Relaxed structures from a DFT study of the reaction O-Co(C5H5)* + H2O → O-Co(OH)* + CpH (co-reactant's ligand exchange; following O-H* + CoCp2 → O-Co(C5H5)* + CpH; the grafted Co is bonded to one O and one OH of the surface) on α-cristobalite SiO2(101) with 4.9 single silanols per nm²

They can include metastable forms and reference structures, such as a clean host or a free molecule. Learned potentials proposed many of the starting structures, and made any amorphous part.

A slab (C5CoH20O64Si32, net moment 1 μB), relaxed in r2SCAN+rVV10 with the first 40 atoms held:
122
Lattice="12.8567 0 0 -2.0524 12.6918 0 0 0 25" pbc="T T F"
H 7.08 2.814 6
H 3.353 5.987 6
H -0.375 9.16 6
H 8.755 12.333 6
H 1.73 0.184 6.474
H 10.859 3.357 6.474
H 7.132 6.53 6.474
H 3.405 9.703 6.474
O 5.86 1.102 7.332
O 2.133 4.275 7.332
O 11.262 7.448 7.332
O 7.535 10.621 7.332
Si 6.589 2.542 7.355
Si 2.862 5.715 7.355
Si -0.866 8.888 7.355
Si 8.264 12.061 7.355
Si 2.254 0.295 7.843
O 9.267 0.518 7.774
Si 11.383 3.467 7.843
O 5.539 3.691 7.774
Si 7.656 6.64 7.843
O 1.812 6.864 7.774
Si 3.929 9.813 7.843
O 10.941 10.037 7.774
O 0 2.816 7.898
O 9.129 5.989 7.898
O 5.402 9.162 7.898
O 1.675 12.335 7.898
Si 5.232 0.017 8.345
O 2.383 1.84 8.29
Si 1.505 3.19 8.345
O 11.512 5.013 8.29
Si 10.634 6.363 8.345
O 7.785 8.186 8.29
Si 6.907 9.536 8.345
O 4.058 11.358 8.29
O 7.806 2.577 8.414
O 4.078 5.75 8.414
O 0.351 8.923 8.414
O 9.481 12.096 8.414
Si 9.103 1.717 8.857
O 10.406 2.673 8.865
Si 5.377 4.893 8.858
O 6.681 5.846 8.864
Si 1.65 8.069 8.858
O 2.958 9.016 8.862
Si 10.781 11.237 8.855
O -0.778 12.198 8.862
O 5.26 0.682 9.806
O 1.516 3.819 9.831
O 10.639 6.991 9.831
O 6.944 10.178 9.82
O 8.904 1.144 10.36
O 5.181 4.35 10.37
O 1.449 7.534 10.37
O 10.598 10.661 10.352
Si 4.539 0.418 11.22
O -0.007 2.204 11.248
O 5.478 8.497 11.216
Si 6.252 9.921 11.243
O 1.721 11.691 11.162
Si 0.825 3.596 11.267
O 9.17 5.34 11.263
Si 9.958 6.759 11.269
O 3.53 1.639 11.528
O 5.208 11.12 11.541
O -0.157 4.837 11.589
O 8.944 7.975 11.594
Si 9.343 1.344 11.908
Si 5.607 4.544 11.922
Si 1.895 7.776 11.912
Si 11.068 10.888 11.89
O 10.816 0.758 12.186
O 7.084 3.958 12.192
O 3.366 7.154 12.162
O -0.317 10.311 12.166
O -1.713 12.464 12.243
O 5.72 0.466 12.337
O 9.426 2.907 12.299
O 5.703 6.105 12.339
O 2.027 9.328 12.315
Si 12.367 1.144 12.386
O 1.969 3.577 12.412
Si 8.638 4.311 12.407
O 11.112 6.787 12.403
Si 4.914 7.511 12.383
O 7.395 9.966 12.387
Si 1.233 10.748 12.422
Si 3.298 2.704 12.728
Si -0.404 5.947 12.745
Si 8.726 9.108 12.736
Si 4.948 12.249 12.664
O 8.289 0.515 12.837
O 4.551 3.726 12.839
O 0.843 6.969 12.846
O 9.997 10.1 12.824
O 5.152 8.284 13.811
O 1.536 11.552 13.755
O -0.235 1.815 13.852
O 8.894 4.996 13.866
O 4.535 11.415 14.042
H 3.242 0.945 14.102
O 2.993 1.887 14.103
H 4.794 10.478 14.057
H 0.681 1.771 14.162
H 9.809 4.97 14.178
O -0.743 5.204 14.157
H 6.058 8.236 14.151
O 8.367 8.391 14.157
H -0.36 4.333 14.304
H 8.741 7.519 14.321
Co 2.799 11.614 15.144
H 4.419 1.38 16.55
H 0.461 12.163 16.557
C 4.578 0.324 16.701
C 1.518 12.005 16.709
H 6.791 0.146 16.787
C 3.769 12.365 16.829
C 2.147 10.733 16.912
H 1.646 9.778 16.952
C 3.538 10.951 16.975
H 4.299 10.194 17.087

A slab (C5CoH20O64Si32, net moment 1 μB), relaxed in r2SCAN+rVV10 with the first 40 atoms held:
122
Lattice="12.8567 0 0 -2.0524 12.6918 0 0 0 25" pbc="T T F"
H 7.08 2.814 6
H 3.353 5.987 6
H -0.375 9.16 6
H 8.755 12.333 6
H 1.73 0.184 6.474
H 10.859 3.357 6.474
H 7.132 6.53 6.474
H 3.405 9.703 6.474
O 5.86 1.102 7.332
O 2.133 4.275 7.332
O 11.262 7.448 7.332
O 7.535 10.621 7.332
Si 6.589 2.542 7.355
Si 2.862 5.715 7.355
Si -0.866 8.888 7.355
Si 8.264 12.061 7.355
Si 2.254 0.295 7.843
O 9.267 0.518 7.774
Si 11.383 3.467 7.843
O 5.539 3.691 7.774
Si 7.656 6.64 7.843
O 1.812 6.864 7.774
Si 3.929 9.813 7.843
O 10.941 10.037 7.774
O 0 2.816 7.898
O 9.129 5.989 7.898
O 5.402 9.162 7.898
O 1.675 12.335 7.898
Si 5.232 0.017 8.345
O 2.383 1.84 8.29
Si 1.505 3.19 8.345
O 11.512 5.013 8.29
Si 10.634 6.363 8.345
O 7.785 8.186 8.29
Si 6.907 9.536 8.345
O 4.058 11.358 8.29
O 7.806 2.577 8.414
O 4.078 5.75 8.414
O 0.351 8.923 8.414
O 9.481 12.096 8.414
Si 9.103 1.72 8.854
O 10.406 2.674 8.863
Si 5.374 4.888 8.863
O 6.679 5.845 8.863
Si 1.651 8.067 8.853
O 2.954 9.021 8.864
Si 10.782 11.239 8.853
O -0.774 12.193 8.863
O 5.275 0.677 9.805
O 1.526 3.839 9.818
O 10.641 6.995 9.829
O 6.916 10.169 9.828
O 8.907 1.153 10.357
O 5.166 4.329 10.365
O 1.451 7.528 10.365
O 10.611 10.672 10.362
Si 4.535 0.48 11.215
O -0.026 2.236 11.202
O 1.688 11.746 11.178
Si 0.837 3.615 11.255
O 9.115 5.383 11.251
Si 9.944 6.775 11.263
O 5.45 8.516 11.261
Si 6.229 9.938 11.264
O 3.527 1.696 11.471
O -0.147 4.865 11.56
O 8.962 8.02 11.578
O 5.208 11.152 11.577
Si 9.332 1.388 11.903
Si 5.567 4.511 11.928
Si 1.884 7.764 11.907
Si 11.022 10.941 11.906
O 10.804 0.804 12.2
O 7.059 3.945 12.186
O 3.348 7.171 12.198
O -0.357 10.378 12.248
O -1.741 12.514 12.238
O 9.428 2.957 12.268
O 5.675 6.083 12.311
O 1.997 9.342 12.269
Si 1.202 10.737 12.341
O 5.687 0.463 12.351
Si 12.353 1.21 12.366
O 1.957 3.576 12.407
Si 8.602 4.338 12.391
O 11.09 6.777 12.405
Si 4.909 7.495 12.41
O 7.383 9.976 12.399
Si -0.416 5.944 12.735
Si 8.716 9.123 12.74
Si 4.947 12.287 12.705
O 8.272 0.582 12.831
Si 3.264 2.656 12.778
O 0.809 7.001 12.844
O 9.967 10.148 12.843
O 4.525 3.7 12.855
O -0.221 1.911 13.812
O 8.856 5.03 13.849
O 1.569 11.486 13.778
O 5.16 8.205 13.86
H 2.522 11.495 14
O 2.957 1.786 14.057
H 0.713 1.873 14.083
O -0.725 5.178 14.138
O 4.528 11.544 14.105
H -0.386 4.279 14.229
H 9.763 4.973 14.179
H 6.067 8.163 14.192
O 8.391 8.378 14.151
H 8.728 7.482 14.271
H 4.896 10.668 14.269
Co 2.669 0.176 14.984
H 10.668 12.345 15.457
H -0.432 10.334 15.683
C -1.228 12.389 15.944
C -0.305 11.333 16.076
C 1.431 0.857 16.512
H 1.009 1.851 16.528
C 0.855 11.812 16.779
H 1.731 11.231 17.025
C 2.706 0.487 17.052
H 3.406 1.155 17.53

A slab (C5CoH20O64Si32, net moment 1 μB), relaxed in r2SCAN+rVV10 with the first 40 atoms held:
122
Lattice="12.8567 0 0 -2.0524 12.6918 0 0 0 25" pbc="T T F"
H 7.08 2.814 6
H 3.353 5.987 6
H -0.375 9.16 6
H 8.755 12.333 6
H 1.73 0.184 6.474
H 10.859 3.357 6.474
H 7.132 6.53 6.474
H 3.405 9.703 6.474
O 5.86 1.102 7.332
O 2.133 4.275 7.332
O 11.262 7.448 7.332
O 7.535 10.621 7.332
Si 6.589 2.542 7.355
Si 2.862 5.715 7.355
Si -0.866 8.888 7.355
Si 8.264 12.061 7.355
Si 2.254 0.295 7.843
O 9.267 0.518 7.774
Si 11.383 3.467 7.843
O 5.539 3.691 7.774
Si 7.656 6.64 7.843
O 1.812 6.864 7.774
Si 3.929 9.813 7.843
O 10.941 10.037 7.774
O 0 2.816 7.898
O 9.129 5.989 7.898
O 5.402 9.162 7.898
O 1.675 12.335 7.898
Si 5.232 0.017 8.345
O 2.383 1.84 8.29
Si 1.505 3.19 8.345
O 11.512 5.013 8.29
Si 10.634 6.363 8.345
O 7.785 8.186 8.29
Si 6.907 9.536 8.345
O 4.058 11.358 8.29
O 7.806 2.577 8.414
O 4.078 5.75 8.414
O 0.351 8.923 8.414
O 9.481 12.096 8.414
Si 9.096 1.719 8.85
Si 1.654 8.069 8.849
O 10.407 2.666 8.866
Si 5.375 4.889 8.857
O 6.68 5.845 8.862
O 2.955 9.022 8.865
Si 10.782 11.241 8.86
O -0.773 12.193 8.862
O 5.288 0.673 9.804
O 1.544 3.797 9.841
O 10.658 6.964 9.846
O 6.935 10.175 9.824
O 8.817 1.16 10.338
O 5.154 4.329 10.352
O 1.467 7.525 10.361
O 10.616 10.701 10.38
Si 4.562 0.473 11.22
O 5.511 8.475 11.231
O 1.704 11.747 11.182
O 0 2.206 11.264
Si 0.892 3.564 11.296
O 9.171 5.303 11.258
Si 9.987 6.702 11.287
Si 6.267 9.908 11.262
O 3.568 1.698 11.477
O -0.083 4.828 11.596
O 9 7.935 11.627
O 5.224 11.093 11.599
Si 9.323 1.316 11.865
Si 5.6 4.492 11.902
Si 1.941 7.772 11.887
Si 11.036 10.931 11.932
O 10.791 0.672 11.976
O 7.085 3.877 12.093
O 3.402 7.162 12.165
O -0.332 10.372 12.235
O 5.724 0.431 12.344
O 9.459 2.871 12.304
O 5.743 6.06 12.298
O 2.039 9.345 12.254
Si 1.226 10.734 12.344
Si 12.282 1.162 12.364
Si 8.619 4.252 12.372
O 11.133 6.672 12.435
Si 4.967 7.466 12.387
O 7.43 9.932 12.387
O -1.763 12.487 12.35
O 1.99 3.505 12.47
Si -0.323 5.93 12.748
Si 4.962 12.237 12.716
O 8.303 0.514 12.837
Si 3.339 2.627 12.816
O 0.877 7.01 12.843
Si 8.749 9.071 12.755
O 4.56 3.723 12.85
O 10.009 10.081 12.852
O 12.313 1.822 13.844
O 8.8 4.953 13.838
O 5.205 8.182 13.836
O 1.582 11.458 13.791
H 12.385 2.778 13.928
H 2.534 11.478 14.016
O 3.227 1.748 14.106
O 4.534 11.506 14.118
O -0.49 5.166 14.188
H 6.112 8.149 14.171
O 8.399 8.352 14.176
H 9.571 4.688 14.348
H 8.736 7.458 14.306
H 4.888 10.623 14.278
H 0.242 5.254 14.802
Co 2.687 0.189 14.98
H 10.669 12.378 15.304
H -0.457 10.371 15.707
C -1.259 12.435 15.848
C -0.349 11.382 16.072
H 0.962 1.916 16.327
C 1.373 0.921 16.397
C 0.771 11.88 16.824
C 2.614 0.568 17.024
H 1.628 11.308 17.144
H 3.294 1.254 17.506

A slab (C5CoH20O64Si32, net moment 3 μB), relaxed in r2SCAN+rVV10 with the first 40 atoms held:
122
Lattice="12.8567 0 0 -2.0524 12.6918 0 0 0 25" pbc="T T F"
H 7.08 2.814 6
H 3.353 5.987 6
H -0.375 9.16 6
H 8.755 12.333 6
H 1.73 0.184 6.474
H 10.859 3.357 6.474
H 7.132 6.53 6.474
H 3.405 9.703 6.474
O 5.86 1.102 7.332
O 2.133 4.275 7.332
O 11.262 7.448 7.332
O 7.535 10.621 7.332
Si 6.589 2.542 7.355
Si 2.862 5.715 7.355
Si -0.866 8.888 7.355
Si 8.264 12.061 7.355
Si 2.254 0.294 7.843
O 9.266 0.518 7.774
Si 11.383 3.467 7.843
O 5.539 3.691 7.774
Si 7.656 6.64 7.843
O 1.812 6.864 7.774
Si 3.929 9.813 7.843
O 10.942 10.037 7.774
O 0 2.816 7.898
O 9.129 5.989 7.898
O 5.402 9.162 7.898
O 1.675 12.335 7.898
Si 5.232 0.017 8.345
O 2.383 1.84 8.29
Si 1.505 3.19 8.345
O 11.512 5.013 8.29
Si 10.634 6.363 8.345
O 7.785 8.186 8.29
Si 6.907 9.536 8.345
O 4.058 11.358 8.29
O 7.806 2.577 8.414
O 4.078 5.75 8.414
O 0.351 8.923 8.414
O 9.48 12.096 8.414
Si 9.106 1.72 8.851
O 10.407 2.676 8.864
Si 5.376 4.89 8.855
O 6.678 5.847 8.864
Si 1.652 8.067 8.859
O 2.956 9.018 8.862
Si 10.779 11.238 8.853
O -0.777 12.194 8.863
O 5.278 0.674 9.811
O 1.521 3.825 9.829
O 10.648 7.002 9.826
O 6.91 10.17 9.831
O 5.179 4.302 10.348
O 10.568 10.665 10.347
O 8.921 1.148 10.353
O 1.471 7.524 10.372
O 1.714 11.692 11.145
Si 4.545 0.412 11.219
O 9.151 5.37 11.241
O 0.02 2.203 11.252
Si 0.844 3.599 11.272
Si 9.96 6.774 11.261
O 5.454 8.525 11.278
Si 6.24 9.939 11.275
O 3.532 1.633 11.514
O -0.141 4.836 11.6
O 8.956 7.998 11.586
O 5.227 11.155 11.611
Si 9.38 1.382 11.888
Si 5.623 4.508 11.893
Si 1.908 7.769 11.917
Si 11.057 10.886 11.878
O -0.332 10.28 12.108
O 10.839 0.768 12.178
O 7.105 3.925 12.157
O 3.37 7.148 12.208
O -1.694 12.457 12.237
O 9.489 2.949 12.251
O 5.719 6.077 12.255
O 2.025 9.33 12.299
O 5.7 0.45 12.363
Si 12.393 1.143 12.387
O 1.994 3.58 12.412
Si 8.648 4.322 12.378
O 11.111 6.782 12.399
Si 4.931 7.475 12.41
O 7.403 9.978 12.402
Si 1.205 10.735 12.379
Si 3.315 2.69 12.724
Si -0.402 5.95 12.748
Si 8.732 9.114 12.739
Si 4.98 12.317 12.705
O 8.307 0.604 12.827
O 4.577 3.702 12.83
O 0.84 6.979 12.849
O 10 10.109 12.835
O 1.483 11.532 13.732
O 8.884 5.001 13.842
O -0.212 1.803 13.856
O 5.219 8.114 13.881
H 3.228 0.912 14.072
O 3.011 1.861 14.09
H 0.7 1.751 14.177
H 9.791 4.956 14.176
O -0.74 5.22 14.165
H 6.146 8.095 14.159
O 8.378 8.382 14.154
O 4.648 11.616 14.17
H -0.337 4.362 14.334
H 8.77 7.517 14.318
H 5.275 10.948 14.472
Co 2.722 10.983 15.037
H 2.582 8.041 15.488
C 2.574 8.975 16.029
H 0.407 9.453 16.186
H 4.742 9.363 16.339
C 1.429 9.709 16.42
C 3.72 9.69 16.464
C 1.859 10.899 17.063
C 3.281 10.887 17.103
H 1.22 11.674 17.459
H 3.91 11.635 17.561

A slab (C5CoH22O65Si32, net moment 1 μB), relaxed in r2SCAN+rVV10 with the first 40 atoms held:
125
Lattice="12.8567 0 0 -2.0524 12.6918 0 0 0 25" pbc="T T F"
H 7.08 2.814 6
H 3.353 5.987 6
H -0.375 9.16 6
H 8.755 12.333 6
H 1.73 0.184 6.474
H 10.859 3.357 6.474
H 7.132 6.53 6.474
H 3.405 9.703 6.474
O 5.86 1.102 7.332
O 2.133 4.275 7.332
O 11.262 7.448 7.332
O 7.535 10.621 7.332
Si 6.589 2.542 7.355
Si 2.862 5.715 7.355
Si -0.866 8.888 7.355
Si 8.264 12.061 7.355
Si 2.254 0.294 7.843
O 9.266 0.518 7.774
Si 11.383 3.467 7.843
O 5.539 3.691 7.774
Si 7.656 6.64 7.843
O 1.812 6.864 7.774
Si 3.929 9.813 7.843
O 10.942 10.037 7.774
O 0 2.816 7.898
O 9.129 5.989 7.898
O 5.402 9.162 7.898
O 1.675 12.335 7.898
Si 5.232 0.017 8.345
O 2.383 1.84 8.29
Si 1.505 3.19 8.345
O 11.512 5.013 8.29
Si 10.634 6.363 8.345
O 7.785 8.186 8.29
Si 6.907 9.536 8.345
O 4.058 11.358 8.29
O 7.806 2.577 8.414
O 4.078 5.75 8.414
O 0.351 8.923 8.414
O 9.48 12.096 8.414
Si 9.109 1.722 8.846
O 10.408 2.679 8.863
Si 5.377 4.891 8.858
O 6.678 5.848 8.864
Si 1.647 8.066 8.853
O 2.957 9.013 8.865
Si 10.778 11.238 8.85
O -0.776 12.192 8.864
O 5.287 0.646 9.825
O 1.543 3.833 9.824
O 10.661 7.009 9.822
O 6.896 10.151 9.842
O 8.949 1.143 10.346
O 1.421 7.497 10.347
O 10.547 10.665 10.341
O 5.193 4.321 10.361
O 0.119 2.143 11.229
O 9.168 5.373 11.224
O 1.789 11.653 11.228
Si 4.607 0.377 11.261
Si 0.892 3.566 11.27
Si 9.986 6.769 11.261
Si 6.277 9.943 11.315
O 5.497 8.524 11.37
O 3.584 1.593 11.559
O -0.14 4.761 11.615
O 8.989 7.987 11.611
O 5.275 11.161 11.671
Si 9.451 1.397 11.862
Si 5.659 4.501 11.904
Si 1.908 7.705 11.876
Si -1.755 10.847 11.851
O -0.293 10.205 11.992
O 10.907 0.768 12.141
O 7.144 3.914 12.141
O 3.374 7.05 12.064
O 9.562 2.967 12.21
O 5.749 6.066 12.307
O 2.059 9.251 12.29
O -1.633 12.409 12.25
O 5.765 0.429 12.397
Si 12.466 1.105 12.37
O 2.048 3.571 12.402
Si 8.687 4.317 12.36
O 11.146 6.749 12.392
Si 4.896 7.431 12.406
O 7.471 9.991 12.407
Si 1.224 10.655 12.401
Si 3.358 2.675 12.74
Si -0.384 5.892 12.747
O 8.389 0.651 12.826
O 4.626 3.681 12.844
O 0.874 6.902 12.837
Si 8.779 9.108 12.762
O 10.069 10.081 12.843
Si 5.072 12.343 12.759
O -0.147 1.777 13.837
O 8.921 4.981 13.831
O 1.395 11.37 13.808
O 4.943 8.035 13.928
H 0.77 1.748 14.149
O 3.02 1.883 14.123
H 3.287 0.951 14.168
H 9.829 4.95 14.16
O -0.725 5.181 14.174
O 8.437 8.406 14.189
H -0.362 4.301 14.324
H 5.82 8.165 14.308
H -0.917 8.63 14.259
O 4.897 11.721 14.265
H 8.815 7.539 14.367
H 5.668 11.774 14.834
H 3.496 9.11 14.86
H 3.637 10.639 14.876
C -0.517 9.034 15.177
H -1.44 11.076 15.24
O 3.154 9.902 15.306
Co 1.201 10.192 15.273
C -0.793 10.343 15.699
H 0.869 7.448 15.885
C 0.424 8.422 16.027
C -0.059 10.511 16.91
C 0.723 9.347 17.089
H -0.049 11.39 17.534
H 1.449 9.187 17.872

A slab (C5CoH22O65Si32, net moment 1 μB), relaxed in r2SCAN+rVV10 with the first 40 atoms held:
125
Lattice="12.8567 0 0 -2.0524 12.6918 0 0 0 25" pbc="T T F"
H 7.08 2.814 6
H 3.353 5.987 6
H -0.375 9.16 6
H 8.755 12.333 6
H 1.73 0.184 6.474
H 10.859 3.357 6.474
H 7.132 6.53 6.474
H 3.405 9.703 6.474
O 5.86 1.102 7.332
O 2.133 4.275 7.332
O 11.262 7.448 7.332
O 7.535 10.621 7.332
Si 6.589 2.542 7.355
Si 2.862 5.715 7.355
Si -0.866 8.888 7.355
Si 8.264 12.061 7.355
Si 2.254 0.294 7.843
O 9.266 0.518 7.774
Si 11.383 3.467 7.843
O 5.539 3.691 7.774
Si 7.656 6.64 7.843
O 1.812 6.864 7.774
Si 3.929 9.813 7.843
O 10.942 10.037 7.774
O 0 2.816 7.898
O 9.129 5.989 7.898
O 5.402 9.162 7.898
O 1.675 12.335 7.898
Si 5.232 0.017 8.345
O 2.383 1.84 8.29
Si 1.505 3.19 8.345
O 11.512 5.013 8.29
Si 10.634 6.363 8.345
O 7.785 8.186 8.29
Si 6.907 9.536 8.345
O 4.058 11.358 8.29
O 7.806 2.577 8.414
O 4.078 5.75 8.414
O 0.351 8.923 8.414
O 9.48 12.096 8.414
Si 9.105 1.72 8.849
Si 10.774 11.237 8.85
O 10.408 2.675 8.864
Si 5.377 4.891 8.859
O 6.681 5.845 8.865
Si 1.65 8.07 8.861
O 2.96 9.014 8.862
O -0.776 12.188 8.866
O 5.319 0.651 9.817
O 1.533 3.799 9.843
O 10.662 6.999 9.825
O 6.917 10.167 9.831
O 8.909 1.149 10.347
O 10.509 10.666 10.336
O 5.178 4.335 10.367
O 1.453 7.557 10.383
O 1.768 11.634 11.126
Si 4.6 0.354 11.224
O 9.199 5.32 11.22
O 0.048 2.147 11.255
Si 0.879 3.538 11.293
Si 9.988 6.735 11.26
O 5.517 8.461 11.262
Si 6.274 9.895 11.279
O 3.573 1.573 11.492
O -0.096 4.776 11.648
O 8.966 7.935 11.604
O 5.233 11.076 11.645
Si 9.379 1.355 11.881
Si 5.631 4.5 11.915
Si 1.9 7.781 11.928
Si 11.042 10.84 11.853
O -0.342 10.214 11.971
O 10.841 0.726 12.129
O 7.122 3.932 12.146
O 3.371 7.163 12.17
O 9.498 2.917 12.275
Si 1.156 10.724 12.346
O -1.694 12.401 12.262
O 5.734 0.375 12.385
Si 12.388 1.089 12.377
O 2.029 3.477 12.434
Si 8.672 4.3 12.372
O 5.691 6.054 12.356
O 11.144 6.74 12.391
Si 4.927 7.473 12.413
O 1.999 9.327 12.381
O 7.444 9.935 12.394
Si 3.37 2.607 12.719
Si 5.024 12.242 12.747
O 8.316 0.578 12.818
O 4.61 3.642 12.839
Si -0.374 5.913 12.766
Si 8.752 9.057 12.754
O 10.033 10.041 12.841
O 0.859 6.953 12.859
O 1.245 11.631 13.657
O 8.904 5.007 13.825
H 3.108 0.73 13.851
O -0.26 1.752 13.854
O 5.141 8.199 13.862
O 3.169 1.697 14.064
H 0.613 1.632 14.246
H 9.806 4.96 14.169
O -0.725 5.212 14.195
H 6.048 8.202 14.198
O 8.407 8.33 14.17
O 4.83 11.575 14.231
H 8.713 7.423 14.286
H 4.755 10.612 14.257
H -0.329 4.354 14.378
H -0.136 8.885 14.626
H 2.437 8.324 15.224
H 3.531 12.31 15.245
H 4.431 0.661 15.304
Co 1.503 11.005 15.407
C 0.417 9.274 15.468
O 2.715 12.549 15.734
C 1.779 8.971 15.787
C -0.092 10.177 16.457
H -1.089 10.59 16.483
C 2.129 9.74 16.915
C 0.968 10.487 17.333
H 3.104 9.79 17.376
H 0.936 11.189 18.151

A slab (C5CoH22O65Si32, net moment 1 μB), relaxed in r2SCAN+rVV10 with the first 40 atoms held:
125
Lattice="12.8567 0 0 -2.0524 12.6918 0 0 0 25" pbc="T T F"
H 7.08 2.814 6
H 3.353 5.987 6
H -0.375 9.16 6
H 8.755 12.333 6
H 1.73 0.184 6.474
H 10.859 3.357 6.474
H 7.132 6.53 6.474
H 3.405 9.703 6.474
O 5.86 1.102 7.332
O 2.133 4.275 7.332
O 11.262 7.448 7.332
O 7.535 10.621 7.332
Si 6.589 2.542 7.355
Si 2.862 5.715 7.355
Si -0.866 8.888 7.355
Si 8.264 12.061 7.355
Si 2.254 0.294 7.843
O 9.266 0.518 7.774
Si 11.383 3.467 7.843
O 5.539 3.691 7.774
Si 7.656 6.64 7.843
O 1.812 6.864 7.774
Si 3.929 9.813 7.843
O 10.942 10.037 7.774
O 0 2.816 7.898
O 9.129 5.989 7.898
O 5.402 9.162 7.898
O 1.675 12.335 7.898
Si 5.232 0.017 8.345
O 2.383 1.84 8.29
Si 1.505 3.19 8.345
O 11.512 5.013 8.29
Si 10.634 6.363 8.345
O 7.785 8.186 8.29
Si 6.907 9.536 8.345
O 4.058 11.358 8.29
O 7.806 2.577 8.414
O 4.078 5.75 8.414
O 0.351 8.923 8.414
O 9.48 12.096 8.414
Si 9.105 1.72 8.849
Si 5.38 4.895 8.847
O 10.409 2.674 8.865
O 6.681 5.85 8.864
Si 1.65 8.066 8.856
O 2.956 9.016 8.863
Si 10.774 11.236 8.852
O -0.777 12.19 8.866
O 5.243 0.645 9.836
O 1.544 3.801 9.839
O 10.678 7.007 9.821
O 6.934 10.181 9.823
O 8.904 1.152 10.347
O 5.206 4.325 10.349
O 10.517 10.657 10.335
O 1.463 7.487 10.355
O 9.27 5.289 11.207
O 5.507 8.489 11.225
O 1.779 11.62 11.215
Si 4.603 0.34 11.292
O 0.127 2.099 11.258
Si 0.903 3.52 11.289
Si 10.026 6.721 11.26
Si 6.294 9.904 11.271
O -0.125 4.715 11.64
O 8.978 7.892 11.617
O 3.593 1.546 11.691
O 5.269 11.089 11.653
Si 11.077 10.79 11.849
Si 9.423 1.337 11.868
Si 5.713 4.538 11.87
Si 1.945 7.69 11.89
O -0.315 10.143 11.934
O 10.888 0.695 12.055
O 7.182 3.919 12.107
O 3.425 7.072 12.112
O 9.558 2.894 12.279
O 5.819 6.096 12.273
O 2.047 9.236 12.313
O -1.657 12.346 12.282
O 5.789 0.377 12.4
Si 12.432 1.038 12.358
O 2.065 3.532 12.419
Si 8.732 4.276 12.357
O 11.189 6.734 12.384
Si 4.964 7.463 12.361
O 7.465 9.908 12.384
Si 1.183 10.619 12.374
O 8.378 0.568 12.832
Si 3.424 2.725 12.773
O 4.666 3.756 12.822
Si -0.353 5.867 12.754
O 0.921 6.857 12.837
Si 8.769 9.028 12.755
O 10.058 9.998 12.834
Si 5.075 12.244 12.766
O -0.244 1.714 13.835
O 8.942 4.988 13.812
O 5.148 8.161 13.827
O 1.265 11.372 13.756
H 9.844 4.951 14.161
O -0.711 5.171 14.186
H 6.055 8.197 14.161
O 8.413 8.312 14.175
O 3.286 2.044 14.258
H -0.352 4.291 14.342
H 8.71 7.402 14.288
H 4.689 10.644 14.279
O 4.9 11.587 14.254
H 0.495 1.379 14.351
H 4.236 0.39 14.922
H 0.225 8.526 14.868
H 3.506 2.617 14.998
H 2.898 8.255 15.147
H 3.512 12.353 15.224
Co 1.7 10.805 15.462
C 0.827 8.974 15.645
O 2.634 12.553 15.608
C 2.245 8.825 15.791
C 0.346 9.815 16.698
H -0.678 10.118 16.849
C 2.643 9.63 16.879
H 3.655 9.78 17.226
C 1.467 10.248 17.436
H 1.457 10.949 18.257
